Relaxed structures from a DFT study of S substituting for Si at the (101) twin boundary in MnP-type NiSi

They can include metastable forms and reference structures, such as a clean host or a free molecule. Learned potentials proposed many of the starting structures, and made any amorphous part.

A periodic cell (Ni112SSi111), relaxed in r2SCAN with the first 40 atoms held:
224
Lattice="6.6893 7.5588 0 -6.6893 7.5588 0 0 0 26.6576" pbc="T T T"
Si -4.18 5.128 0.208
Si 2.509 5.129 0.208
Si -0.836 4.463 0.3
Ni -2.244 6.385 0.345
Ni 0.572 6.385 0.345
Ni 4.445 6.385 0.345
Si -0.836 12.023 0.3
Ni 0.572 13.943 0.345
Ni -2.636 4.137 1.7
Ni 0.964 4.137 1.699
Ni -2.636 11.696 1.7
Ni 0.964 11.696 1.699
Si 0.841 1.821 1.822
Ni -4.182 7.773 1.778
Ni 2.507 7.773 1.778
Si -2.514 9.378 1.822
Si 0.841 9.38 1.822
Si 4.175 9.378 1.822
Ni -0.835 7.816 1.908
Ni 5.854 7.816 1.908
Ni -0.835 4.036 24.75
Ni -0.835 11.595 24.75
Si -2.514 5.599 24.836
Si 0.841 5.6 24.835
Si 4.175 5.599 24.836
Si 0.841 13.159 24.835
Ni 2.507 3.994 24.88
Ni 2.507 11.553 24.88
Ni -5.725 7.917 24.958
Ni -2.636 7.916 24.958
Ni 0.964 7.916 24.958
Ni 4.053 7.916 24.958
Ni -2.244 2.605 26.313
Ni 0.572 2.605 26.313
Ni -2.244 10.165 26.313
Ni 0.572 10.164 26.313
Si -0.836 8.243 26.357
Si 5.853 8.243 26.357
Si -4.18 8.908 26.449
Si 2.509 8.908 26.449
Si -2.506 6.305 2.583
Si 0.832 6.302 2.585
Si 4.183 6.302 2.585
Si 0.83 13.86 2.585
Si -0.838 4.368 3.191
Si -0.837 11.924 3.191
Si 2.507 4.402 3.313
Si 2.508 11.963 3.314
Si -4.184 8.862 3.827
Si 2.508 8.859 3.828
Si -0.84 1.3 3.885
Si -0.837 8.862 3.883
Ni -2.505 2.865 4.022
Ni 0.826 2.865 4.024
Ni -2.506 10.423 4.029
Ni 0.833 10.424 4.025
Ni -4.182 6.61 4.132
Ni -0.838 6.575 4.138
Ni 2.506 6.607 4.135
Ni -0.838 14.129 4.141
Ni -0.843 4.365 5.499
Ni 2.499 4.355 5.539
Ni -5.848 8.211 5.458
Ni -2.515 8.213 5.458
Ni 0.841 8.212 5.459
Ni 4.173 8.21 5.458
Ni -0.828 11.916 5.498
Ni 2.516 11.922 5.541
Si -2.507 5.948 5.682
Si 4.18 5.939 5.68
Si 0.828 5.951 5.689
Si 0.843 13.509 5.687
Si -2.507 2.843 6.293
Si 0.821 2.855 6.295
Si -2.508 10.411 6.299
Si 0.842 10.415 6.295
Si -4.19 8.482 7.033
Si -0.83 8.477 7.028
Si 2.5 8.492 7.031
Si 5.859 8.486 7.025
Si -4.19 5.4 7.65
Si -0.832 5.393 7.636
Si 2.494 5.377 7.618
Si -0.827 12.927 7.604
Ni 4.18 6.948 7.797
Ni -5.87 6.977 7.828
Ni -2.511 6.981 7.784
Ni 0.845 6.978 7.829
Ni -0.849 3.128 7.873
Ni 2.5 3.125 7.872
Ni -0.834 10.681 7.867
Ni 2.519 10.691 7.878
Ni -2.508 4.753 9.194
Ni 0.844 4.766 9.19
Ni 4.181 4.754 9.232
Ni 0.823 12.325 9.19
Ni -4.177 8.489 9.3
Ni -0.844 8.489 9.3
Ni 2.51 8.486 9.324
Ni 5.85 8.485 9.323
Si 0.829 2.473 9.452
Si 0.839 10.032 9.452
Si -2.51 10.062 9.492
Si 4.18 10.082 9.506
Si -2.51 6.95 10.014
S 4.181 6.979 9.983
Si -5.834 6.976 10.135
Si 0.813 6.978 10.134
Si -4.189 5.052 10.742
Si -0.83 5.054 10.743
Si 2.465 4.978 10.767
Si -0.796 12.54 10.767
Ni 0.808 3.519 11.434
Ni 0.857 11.078 11.434
Si -0.854 1.969 11.529
Si -4.18 9.531 11.507
Si -0.842 9.53 11.506
Si 2.521 9.53 11.529
Ni -2.51 11.141 11.547
Ni -2.51 3.591 11.555
Ni -4.052 7.213 11.633
Ni -0.969 7.213 11.634
Ni 2.656 7.185 11.605
Ni 5.703 7.186 11.607
Ni -0.571 4.963 12.989
Ni 2.249 4.958 12.994
Si -5.874 6.887 13.005
Si 0.855 6.888 13.005
Ni -0.582 12.516 12.995
Ni 2.24 12.521 12.989
Si -2.511 6.209 13.122
Si 4.178 6.214 13.187
Si -2.509 9.993 13.53
Si 4.18 10.025 13.542
Si 0.825 3.091 13.639
Si 0.846 10.651 13.64
Ni -0.603 1.165 13.677
Ni -4.452 8.736 13.668
Ni -0.567 8.736 13.668
Ni 2.273 8.725 13.677
Ni -0.965 3.43 15.037
Ni 2.632 3.42 15.028
Ni -0.962 10.979 15.027
Ni 2.636 10.988 15.039
Ni -2.51 7.347 15.106
Ni 4.18 7.344 15.144
Si -4.178 5.744 15.156
Si -0.844 5.743 15.157
Si 2.509 5.736 15.171
Ni -5.861 7.301 15.224
Ni 0.839 7.301 15.224
Si -0.841 13.294 15.172
Si -0.833 1.261 15.92
Si -4.188 8.813 15.91
Si -0.83 8.814 15.91
Si 2.504 8.819 15.92
Si 0.834 3.192 16.527
Si 0.835 10.751 16.527
Si -2.508 10.717 16.643
Si -2.508 3.162 16.652
Si -2.509 6.261 17.16
Si 0.835 6.263 17.211
Si 4.181 6.256 17.181
Si 0.835 13.822 17.211
Ni -0.831 4.7 17.36
Ni 2.501 4.694 17.361
Ni -0.829 12.252 17.361
Ni 2.502 12.259 17.36
Ni 0.836 0.987 17.469
Ni -2.508 8.512 17.459
Ni 0.833 8.546 17.469
Ni 4.182 8.513 17.471
Ni 0.834 3.198 18.834
Ni -4.177 6.911 18.786
Ni -0.843 6.907 18.79
Ni 2.508 6.911 18.79
Ni 5.85 6.907 18.794
Ni 0.832 10.757 18.834
Ni -2.51 3.198 18.877
Ni -2.509 10.757 18.872
Si -0.835 1.609 19.025
Si -4.182 9.175 19.01
Si -0.838 9.167 19.023
Si 2.503 9.176 19.012
Si -0.834 4.703 19.632
Si 2.505 4.709 19.629
Si -0.834 12.262 19.634
Si 2.505 12.268 19.627
Si -5.855 6.636 20.361
Si -2.507 6.631 20.363
Si 0.83 6.637 20.361
Si 4.182 6.632 20.363
Si 0.836 2.172 20.966
Si -2.507 9.724 20.978
Si 0.835 9.731 20.966
Si 4.182 9.722 20.98
Ni -4.18 8.141 21.115
Ni 2.507 8.141 21.116
Ni -2.515 4.429 21.203
Ni 0.841 4.433 21.2
Ni -0.836 8.143 21.156
Ni 5.855 8.143 21.157
Ni -2.514 11.989 21.203
Ni 0.842 11.991 21.2
Ni -0.836 2.793 22.519
Ni -4.183 10.387 22.525
Ni -0.837 10.352 22.519
Ni 2.506 10.387 22.525
Ni -5.859 6.643 22.631
Ni -2.505 6.643 22.631
Ni 0.829 6.644 22.631
Ni 4.184 6.643 22.631
Si -4.182 5.08 22.83
Si -0.837 5.079 22.774
Si 2.507 5.081 22.83
Si -0.837 12.639 22.774
Si -4.182 8.181 23.343
Si 2.507 8.181 23.343
Si -0.836 8.146 23.464
Si 5.853 8.146 23.465
Si 0.832 2.522 24.073
Si -2.506 10.082 24.074
Si 0.832 10.081 24.073
Si 4.184 10.082 24.074

A periodic cell (Ni112SSi111), relaxed in r2SCAN with the first 40 atoms held:
224
Lattice="6.6893 7.5588 0 -6.6893 7.5588 0 0 0 26.6576" pbc="T T T"
Si -4.18 5.128 0.208
Si 2.509 5.129 0.208
Si -0.836 4.463 0.3
Ni -2.244 6.385 0.345
Ni 0.572 6.385 0.345
Ni 4.445 6.385 0.345
Si -0.836 12.023 0.3
Ni 0.572 13.943 0.345
Ni -2.636 4.137 1.7
Ni 0.964 4.137 1.699
Ni -2.636 11.696 1.7
Ni 0.964 11.696 1.699
Si 0.841 1.821 1.822
Ni -4.182 7.773 1.778
Ni 2.507 7.773 1.778
Si -2.514 9.378 1.822
Si 0.841 9.38 1.822
Si 4.175 9.378 1.822
Ni -0.835 7.816 1.908
Ni 5.854 7.816 1.908
Ni -0.835 4.036 24.75
Ni -0.835 11.595 24.75
Si -2.514 5.599 24.836
Si 0.841 5.6 24.835
Si 4.175 5.599 24.836
Si 0.841 13.159 24.835
Ni 2.507 3.994 24.88
Ni 2.507 11.553 24.88
Ni -5.725 7.917 24.958
Ni -2.636 7.916 24.958
Ni 0.964 7.916 24.958
Ni 4.053 7.916 24.958
Ni -2.244 2.605 26.313
Ni 0.572 2.605 26.313
Ni -2.244 10.165 26.313
Ni 0.572 10.164 26.313
Si -0.836 8.243 26.357
Si 5.853 8.243 26.357
Si -4.18 8.908 26.449
Si 2.509 8.908 26.449
Si -2.508 6.304 2.583
Si 0.832 6.302 2.583
Si 4.184 6.303 2.583
Si 0.831 13.861 2.585
Si -0.837 4.368 3.189
Si -0.836 11.928 3.195
Si 2.508 4.404 3.312
Si 2.507 11.963 3.316
Si -4.183 8.862 3.827
Si 2.507 8.864 3.826
Si -0.836 1.303 3.884
Si -0.837 8.863 3.882
Ni -2.505 2.867 4.024
Ni 0.83 2.866 4.026
Ni -2.505 10.426 4.024
Ni 0.83 10.427 4.027
Ni -4.183 6.611 4.133
Ni -0.839 6.576 4.135
Ni 2.508 6.612 4.129
Ni -0.837 14.134 4.139
Ni -0.836 4.367 5.495
Ni 2.511 4.366 5.537
Ni -5.847 8.217 5.462
Ni -2.515 8.216 5.453
Ni 0.842 8.222 5.456
Ni 4.176 8.216 5.453
Ni -0.837 11.932 5.504
Ni 2.51 11.932 5.545
Si -2.506 5.954 5.683
Si 0.836 5.953 5.671
Si 4.181 5.955 5.684
Si 0.835 13.516 5.692
Si -2.504 2.859 6.29
Si 0.832 2.862 6.296
Si -2.51 10.417 6.291
Si 0.832 10.43 6.299
Si -4.179 8.492 7.035
Si -0.839 8.5 7.02
Si 2.51 8.506 7.025
Si 5.851 8.487 7.03
Si -0.837 5.393 7.621
Si 2.506 5.401 7.635
Si -0.843 12.965 7.638
Si -4.177 5.413 7.651
Ni -5.856 6.99 7.821
Ni -2.499 6.988 7.798
Ni 0.833 6.99 7.782
Ni 4.17 6.989 7.798
Ni -0.841 3.132 7.862
Ni 2.51 3.135 7.867
Ni -0.847 10.704 7.864
Ni 2.517 10.707 7.868
Ni -2.493 4.76 9.2
Ni 0.835 4.755 9.158
Ni 4.169 4.759 9.2
Ni 0.835 12.346 9.183
Ni -4.167 8.483 9.305
Ni -0.825 8.501 9.294
Ni 2.498 8.502 9.294
Ni 5.839 8.483 9.304
Si 0.835 2.474 9.45
Si 0.835 10.068 9.438
Si -2.511 10.06 9.485
Si 4.183 10.06 9.485
Si -2.479 6.967 10.05
Si 0.835 6.961 10.033
Si 4.152 6.967 10.049
Si -5.855 6.987 10.114
Si -0.813 5.047 10.736
Si 2.485 5.045 10.736
Si -4.18 5.063 10.738
Si -0.837 12.624 10.738
Ni 0.834 3.545 11.424
Ni 0.834 11.114 11.417
Si -0.839 1.971 11.507
Ni -2.498 3.593 11.522
Si -4.183 9.531 11.507
Si -0.849 9.564 11.495
Si 2.518 9.565 11.494
Ni -2.521 11.151 11.522
Ni -4.093 7.218 11.618
Ni -0.865 7.224 11.622
Ni 2.537 7.223 11.621
Ni 5.763 7.218 11.62
Ni -0.624 4.962 12.992
Ni 2.295 4.961 12.992
Si -5.854 6.87 13.05
Ni -0.606 12.521 12.981
Ni 2.276 12.522 12.98
Si -2.523 6.326 13.118
Si 4.192 6.325 13.119
S 0.836 6.943 13.056
Si -2.523 10.108 13.522
Si 4.194 10.106 13.522
Si 0.836 3.088 13.617
Si 0.836 10.654 13.608
Ni -0.613 1.179 13.678
Ni -4.404 8.737 13.678
Ni -0.654 8.752 13.67
Ni 2.325 8.751 13.67
Ni -0.945 3.42 15.043
Ni 2.615 3.42 15.045
Ni -0.946 10.987 15.033
Ni 2.618 10.987 15.033
Ni -2.508 7.341 15.144
Ni 4.179 7.341 15.144
Si -4.179 5.742 15.155
Si -0.889 5.71 15.202
Si 2.557 5.711 15.202
Ni -5.854 7.312 15.239
Ni 0.834 7.28 15.185
Si -0.841 13.3 15.156
Si -0.834 1.255 15.922
Si -4.184 8.813 15.922
Si -0.843 8.817 15.916
Si 2.515 8.816 15.916
Si 0.835 3.182 16.546
Si 0.836 10.737 16.528
Si -2.514 3.159 16.646
Si -2.501 10.718 16.646
Si 0.836 6.243 17.191
Si -2.519 6.251 17.184
Si 4.192 6.251 17.184
Si 0.835 13.818 17.213
Ni -0.838 4.684 17.372
Ni 2.51 4.684 17.373
Ni 0.835 8.524 17.447
Ni -0.821 12.247 17.365
Ni 2.494 12.248 17.365
Ni 0.835 0.982 17.479
Ni -2.505 8.51 17.47
Ni 4.18 8.51 17.471
Ni 0.833 3.194 18.843
Ni -4.18 6.907 18.793
Ni -0.834 6.9 18.791
Ni 2.505 6.903 18.786
Ni 5.85 6.904 18.797
Ni 0.833 10.749 18.833
Ni -2.515 3.193 18.876
Ni -2.503 10.752 18.876
Si -0.839 1.607 19.028
Si -4.181 9.174 19.014
Si -0.831 9.159 19.021
Si 2.5 9.167 19.008
Si -0.835 4.697 19.64
Si 2.507 4.702 19.636
Si -0.83 12.258 19.636
Si 2.501 12.263 19.631
Si -5.857 6.633 20.365
Si -2.504 6.628 20.362
Si 0.833 6.628 20.363
Si 4.18 6.628 20.362
Si 0.836 2.166 20.971
Si -2.505 9.719 20.98
Si 0.836 9.729 20.962
Si 4.18 9.719 20.98
Ni -4.179 8.138 21.117
Ni 2.507 8.137 21.115
Ni -2.517 4.427 21.205
Ni 0.842 4.427 21.205
Ni -0.833 8.138 21.156
Ni 5.853 8.14 21.159
Ni -2.512 11.985 21.205
Ni 0.842 11.99 21.206
Ni -0.838 2.79 22.52
Ni -4.181 10.385 22.526
Ni -0.835 10.351 22.519
Ni 2.505 10.386 22.525
Ni -5.859 6.643 22.633
Ni -2.503 6.641 22.631
Ni 0.83 6.641 22.632
Ni 4.183 6.641 22.631
Si -4.181 5.08 22.831
Si -0.837 5.078 22.774
Si 2.507 5.078 22.831
Si -0.837 12.639 22.775
Si -4.181 8.18 23.344
Si 2.507 8.18 23.343
Si -0.836 8.145 23.464
Si 5.852 8.145 23.466
Si 0.832 2.522 24.073
Si -2.505 10.081 24.074
Si 0.832 10.08 24.074
Si 4.182 10.082 24.074

A periodic cell (Ni112SSi111), relaxed in r2SCAN with the first 40 atoms held:
224
Lattice="6.6893 7.5588 0 -6.6893 7.5588 0 0 0 26.6576" pbc="T T T"
Si -4.18 5.128 0.208
Si 2.509 5.129 0.208
Si -0.836 4.463 0.3
Ni -2.244 6.385 0.345
Ni 0.572 6.385 0.345
Ni 4.445 6.385 0.345
Si -0.836 12.023 0.3
Ni 0.572 13.943 0.345
Ni -2.636 4.137 1.7
Ni 0.964 4.137 1.699
Ni -2.636 11.696 1.7
Ni 0.964 11.696 1.699
Si 0.841 1.821 1.822
Ni -4.182 7.773 1.778
Ni 2.507 7.773 1.778
Si -2.514 9.378 1.822
Si 0.841 9.38 1.822
Si 4.175 9.378 1.822
Ni -0.835 7.816 1.908
Ni 5.854 7.816 1.908
Ni -0.835 4.036 24.75
Ni -0.835 11.595 24.75
Si -2.514 5.599 24.836
Si 0.841 5.6 24.835
Si 4.175 5.599 24.836
Si 0.841 13.159 24.835
Ni 2.507 3.994 24.88
Ni 2.507 11.553 24.88
Ni -5.725 7.917 24.958
Ni -2.636 7.916 24.958
Ni 0.964 7.916 24.958
Ni 4.053 7.916 24.958
Ni -2.244 2.605 26.313
Ni 0.572 2.605 26.313
Ni -2.244 10.165 26.313
Ni 0.572 10.164 26.313
Si -0.836 8.243 26.357
Si 5.853 8.243 26.357
Si -4.18 8.908 26.449
Si 2.509 8.908 26.449
Si -2.506 6.304 2.583
Si 0.831 6.302 2.582
Si 4.183 6.303 2.582
Si 0.832 13.861 2.582
Si -0.837 4.369 3.191
Si -0.836 11.927 3.188
Si 2.507 4.404 3.311
Si 2.508 11.964 3.313
Si -4.182 8.863 3.825
Si 2.508 8.863 3.825
Si -0.838 1.304 3.881
Si -0.837 8.863 3.881
Ni -2.506 2.868 4.025
Ni 0.83 2.867 4.021
Ni -2.505 10.425 4.025
Ni 0.83 10.426 4.021
Ni -4.183 6.612 4.131
Ni -0.836 6.576 4.136
Ni 2.505 6.611 4.128
Ni -0.836 14.134 4.134
Ni -0.833 4.372 5.498
Ni 2.508 4.365 5.536
Ni -5.849 8.217 5.451
Ni -2.514 8.216 5.454
Ni 0.844 8.217 5.451
Ni 4.175 8.218 5.451
Ni -0.834 11.926 5.494
Ni 2.507 11.93 5.539
Si 4.182 5.948 5.664
Si -2.507 5.95 5.676
Si 0.837 5.957 5.687
Si 0.834 13.516 5.687
Si -2.507 2.864 6.293
Si 0.83 2.862 6.289
Si -2.507 10.417 6.292
Si 0.834 10.421 6.29
Si -4.188 8.491 7.025
Si -0.829 8.486 7.021
Si 2.504 8.503 7.025
Si 5.856 8.497 7.02
Si -4.187 5.41 7.644
Si -0.833 5.402 7.63
Si 2.506 5.402 7.633
Si -0.837 12.953 7.619
Ni -5.867 6.987 7.816
Ni -2.509 6.986 7.783
Ni 0.843 6.987 7.816
Ni 4.18 6.989 7.762
Ni -0.837 3.141 7.861
Ni 2.504 3.136 7.859
Ni -0.835 10.692 7.854
Ni 2.507 10.704 7.865
Ni 4.183 4.742 9.165
Ni -2.507 4.761 9.18
Ni 0.842 4.783 9.184
Ni 0.828 12.341 9.183
Ni -4.204 8.477 9.289
Ni -0.814 8.477 9.289
Ni 2.508 8.502 9.296
Ni 5.854 8.501 9.296
Si -2.509 10.025 9.448
Si 0.839 2.504 9.456
Si 0.831 10.062 9.455
Si 4.181 10.062 9.48
Si -2.509 6.964 10.017
Si 4.181 6.956 9.977
Si -5.873 6.985 10.122
Si 0.853 6.986 10.122
Si -4.191 5.06 10.731
Si -0.826 5.062 10.732
Si 2.518 5.059 10.718
Si -0.846 12.619 10.72
Ni 0.867 3.573 11.439
Ni 0.802 11.132 11.438
Si -0.836 2.012 11.498
Ni -2.51 3.607 11.481
Si -4.173 9.523 11.498
Si -0.849 9.523 11.498
Si 2.505 9.572 11.498
Ni -2.51 11.11 11.452
Ni -4.09 7.217 11.614
Ni -0.928 7.217 11.615
Ni 2.626 7.236 11.621
Ni 5.734 7.236 11.622
Ni -4.349 4.966 12.977
Ni -0.667 4.968 12.978
Ni 2.427 4.974 12.986
Ni -0.754 12.532 12.987
Si -2.51 6.416 13.141
S 4.178 6.49 13.123
Si -5.849 6.857 13.051
Si 0.832 6.86 13.051
Si -2.51 10.192 13.502
Si 4.18 10.211 13.508
Si 0.871 3.136 13.623
Si 0.801 10.695 13.622
Ni -0.572 1.245 13.655
Ni -4.38 8.749 13.677
Ni -0.638 8.749 13.677
Ni 2.244 8.804 13.655
Ni -0.921 3.451 15.038
Ni 2.593 11.009 15.04
Ni 2.627 3.435 15.059
Si -4.182 5.762 15.147
Si -0.839 5.762 15.148
Ni 4.179 7.309 15.144
Ni -0.957 10.994 15.058
Si 2.471 5.713 15.233
Ni -5.87 7.322 15.234
Ni 0.85 7.322 15.234
Ni -2.51 7.362 15.172
Si -0.803 13.272 15.234
Si -0.839 1.274 15.897
Si -4.19 8.823 15.924
Si -0.828 8.824 15.923
Si 2.511 8.832 15.897
Si 0.834 3.192 16.549
Si 0.836 10.752 16.549
Si -2.508 3.166 16.629
Si -2.508 10.717 16.671
Si 4.18 6.236 17.173
Si -2.509 6.26 17.179
Si 0.829 6.264 17.224
Si 0.842 13.822 17.223
Ni -0.838 4.698 17.366
Ni 2.49 4.68 17.393
Ni 4.182 8.508 17.445
Ni -0.819 12.239 17.394
Ni 2.51 12.258 17.365
Ni 0.824 0.988 17.472
Ni -2.507 8.517 17.483
Ni 0.846 8.547 17.472
Ni 0.824 3.194 18.847
Ni -4.18 6.911 18.794
Ni -0.84 6.908 18.799
Ni 2.517 6.905 18.794
Ni 5.842 6.901 18.798
Ni 0.843 10.752 18.848
Ni -2.509 3.202 18.869
Ni -2.509 10.754 18.893
Si -0.847 1.604 19.023
Si -4.19 9.176 19.017
Si -0.831 9.168 19.03
Si 2.516 9.171 19.01
Si -0.838 4.703 19.637
Si 2.501 4.703 19.65
Si 2.509 12.268 19.632
Si -0.829 12.255 19.654
Si -5.86 6.634 20.364
Si -2.507 6.633 20.368
Si 0.835 6.634 20.365
Si 4.183 6.624 20.37
Si 0.831 2.168 20.97
Si -2.507 9.716 20.99
Si 0.84 9.726 20.97
Si 4.182 9.726 20.974
Ni -4.186 8.139 21.119
Ni 2.512 8.139 21.118
Ni -2.515 4.432 21.209
Ni 0.834 4.43 21.208
Ni -0.831 8.14 21.162
Ni 5.851 8.14 21.16
Ni -2.514 11.984 21.214
Ni 0.849 11.989 21.208
Ni -0.839 2.792 22.521
Ni -0.833 10.35 22.522
Ni -4.186 10.386 22.528
Ni 2.509 10.386 22.527
Ni -5.86 6.643 22.634
Ni -2.506 6.644 22.634
Ni 0.831 6.643 22.634
Ni 4.185 6.641 22.636
Si -4.181 5.081 22.833
Si -0.838 5.081 22.777
Si 2.506 5.079 22.833
Si -0.835 12.638 22.776
Si -4.183 8.181 23.346
Si 2.508 8.181 23.345
Si -0.836 8.145 23.468
Si 5.852 8.146 23.466
Si 0.83 2.522 24.074
Si -2.506 10.082 24.074
Si 0.834 10.08 24.075
Si 4.183 10.081 24.075

A periodic cell (Ni112SSi111), relaxed in r2SCAN with the first 40 atoms held:
224
Lattice="6.6893 7.5588 0 -6.6893 7.5588 0 0 0 26.6576" pbc="T T T"
Si -4.18 5.128 0.208
Si 2.509 5.129 0.208
Si -0.836 4.463 0.3
Ni -2.244 6.385 0.345
Ni 0.572 6.385 0.345
Ni 4.445 6.385 0.345
Si -0.836 12.023 0.3
Ni 0.572 13.943 0.345
Ni -2.636 4.137 1.7
Ni 0.964 4.137 1.699
Ni -2.636 11.696 1.7
Ni 0.964 11.696 1.699
Si 0.841 1.821 1.822
Ni -4.182 7.773 1.778
Ni 2.507 7.773 1.778
Si -2.514 9.378 1.822
Si 0.841 9.38 1.822
Si 4.175 9.378 1.822
Ni -0.835 7.816 1.908
Ni 5.854 7.816 1.908
Ni -0.835 4.036 24.75
Ni -0.835 11.595 24.75
Si -2.514 5.599 24.836
Si 0.841 5.6 24.835
Si 4.175 5.599 24.836
Si 0.841 13.159 24.835
Ni 2.507 3.994 24.88
Ni 2.507 11.553 24.88
Ni -5.725 7.917 24.958
Ni -2.636 7.916 24.958
Ni 0.964 7.916 24.958
Ni 4.053 7.916 24.958
Ni -2.244 2.605 26.313
Ni 0.572 2.605 26.313
Ni -2.244 10.165 26.313
Ni 0.572 10.164 26.313
Si -0.836 8.243 26.357
Si 5.853 8.243 26.357
Si -4.18 8.908 26.449
Si 2.509 8.908 26.449
Si -2.507 6.304 2.582
Si 0.832 6.302 2.582
Si 4.183 6.304 2.582
Si 0.832 13.862 2.584
Si -0.837 4.369 3.188
Si -0.837 11.929 3.191
Si 2.509 4.404 3.311
Si 2.508 11.964 3.313
Si -4.182 8.864 3.825
Si 2.507 8.864 3.825
Si -0.837 1.304 3.882
Si -0.836 8.863 3.881
Ni -2.505 2.867 4.021
Ni 0.83 2.867 4.024
Ni -2.504 10.426 4.021
Ni 0.83 10.428 4.024
Ni -4.181 6.612 4.13
Ni -0.839 6.575 4.133
Ni 2.509 6.611 4.128
Ni -0.839 14.135 4.136
Ni -0.836 4.367 5.493
Ni 2.51 4.367 5.535
Ni -5.847 8.217 5.454
Ni -2.513 8.218 5.45
Ni 0.842 8.22 5.451
Ni 4.173 8.218 5.451
Ni -0.837 11.931 5.498
Ni 2.51 11.931 5.539
Si 0.836 5.95 5.665
Si -2.505 5.958 5.686
Si 4.181 5.958 5.687
Si 0.835 13.511 5.676
Si -2.508 2.863 6.288
Si 0.832 2.859 6.292
Si -2.505 10.422 6.289
Si 0.832 10.424 6.293
Si -4.174 8.492 7.025
Si -0.841 8.498 7.019
Si 2.512 8.504 7.025
Si 5.845 8.486 7.02
Si -4.177 5.411 7.643
Si -0.839 5.395 7.619
Si 2.507 5.403 7.633
Si -0.843 12.963 7.63
Ni -5.856 6.987 7.783
Ni -2.499 6.988 7.815
Ni 0.833 6.99 7.763
Ni 4.17 6.988 7.815
Ni -0.841 3.134 7.854
Ni 2.51 3.137 7.859
Ni -0.838 10.702 7.861
Ni 2.508 10.704 7.865
Ni 0.834 4.743 9.165
Ni -2.5 4.784 9.183
Ni 4.175 4.784 9.183
Ni 0.835 12.322 9.18
Ni -4.158 8.479 9.29
Ni -0.837 8.502 9.296
Ni 2.509 8.502 9.296
Ni 5.829 8.478 9.289
Si 0.835 2.467 9.447
Si -2.513 10.064 9.457
Si 0.836 10.062 9.478
Si 4.184 10.064 9.457
Si -5.855 6.967 10.018
Si 0.834 6.958 9.978
Si -2.49 6.986 10.12
Si 4.162 6.986 10.12
Si -4.171 5.063 10.731
Si -0.827 5.062 10.719
Si 2.498 5.061 10.719
Si -0.846 12.623 10.731
Ni -2.478 3.576 11.439
Ni 0.832 3.553 11.448
Ni -2.541 11.135 11.439
Si -0.829 1.966 11.498
Si -4.193 9.526 11.499
Si -0.84 9.573 11.498
Si 2.508 9.573 11.498
Ni 0.834 11.167 11.475
Ni -4.269 7.22 11.613
Ni -0.723 7.238 11.621
Ni 2.393 7.237 11.621
Ni 5.939 7.219 11.614
Ni -4.023 4.968 12.977
Ni -0.909 4.974 12.986
Ni 2.58 4.973 12.986
Ni -0.992 12.526 12.977
S 0.835 6.502 13.122
Si -2.515 6.855 13.055
Si 4.185 6.852 13.055
Si 0.836 13.997 13.142
Si 0.836 2.65 13.502
Si 0.836 10.228 13.507
Si -2.474 3.137 13.621
Si -2.545 10.695 13.621
Ni -1.029 1.19 13.677
Ni -3.99 8.749 13.677
Ni -1.097 8.806 13.655
Ni 2.769 8.806 13.656
Ni -0.755 11.012 15.04
Ni 2.426 11.012 15.041
Ni -0.721 3.438 15.059
Ni 2.391 3.438 15.06
Si -4.183 5.765 15.146
Ni 0.834 7.311 15.145
Si -0.838 13.323 15.147
Si -0.875 5.716 15.233
Si 2.543 5.717 15.231
Ni -2.494 7.326 15.235
Ni 4.165 7.326 15.235
Ni -5.856 7.364 15.178
Si -0.845 1.268 15.924
Si -4.174 8.826 15.924
Si -0.834 8.836 15.897
Si 2.506 8.834 15.898
Si -2.51 3.194 16.551
Si 0.835 10.727 16.628
Si -2.508 10.753 16.551
Si 0.835 3.16 16.671
Si 0.835 6.238 17.173
Si -2.515 6.265 17.224
Si 4.187 6.265 17.224
Si 0.834 13.82 17.181
Ni -0.854 4.682 17.394
Ni 2.525 4.682 17.393
Ni 0.835 8.511 17.446
Ni -0.835 12.258 17.366
Ni 2.506 12.259 17.366
Ni 0.834 0.96 17.484
Ni -2.497 8.549 17.473
Ni 4.171 8.549 17.473
Ni -2.519 3.195 18.848
Ni -4.185 6.912 18.795
Ni -0.827 6.903 18.798
Ni 2.497 6.906 18.794
Ni 5.854 6.909 18.8
Ni -2.501 10.754 18.848
Ni 0.833 3.196 18.893
Ni 0.833 10.762 18.869
Si -0.845 1.61 19.03
Si -4.176 9.176 19.017
Si -0.829 9.164 19.023
Si 2.497 9.172 19.01
Si 2.515 4.704 19.649
Si -0.836 12.263 19.637
Si 2.507 12.269 19.632
Si -0.844 4.698 19.654
Si -5.857 6.634 20.368
Si -2.504 6.636 20.365
Si 0.832 6.625 20.371
Si 4.18 6.635 20.365
Si 0.836 2.159 20.99
Si -2.503 9.727 20.971
Si 0.835 9.727 20.974
Si 4.177 9.727 20.971
Ni -4.176 8.14 21.12
Ni 2.506 8.14 21.118
Ni -2.522 4.431 21.207
Ni 0.841 4.426 21.215
Ni -0.833 8.141 21.159
Ni 5.849 8.141 21.162
Ni -2.507 11.989 21.208
Ni 0.842 11.992 21.209
Ni -0.842 2.791 22.522
Ni -4.178 10.387 22.528
Ni -0.836 10.351 22.521
Ni 2.506 10.387 22.527
Ni -5.859 6.645 22.634
Ni -2.504 6.643 22.634
Ni 0.83 6.642 22.636
Ni 4.183 6.643 22.635
Si -4.182 5.081 22.833
Si -0.84 5.079 22.776
Si 2.509 5.08 22.833
Si -0.836 12.64 22.777
Si -4.18 8.182 23.346
Si 2.508 8.181 23.345
Si -0.837 8.146 23.466
Si 5.851 8.146 23.468
Si 0.832 2.522 24.073
Si -2.505 10.081 24.075
Si 0.832 10.08 24.075
Si 4.181 10.082 24.076
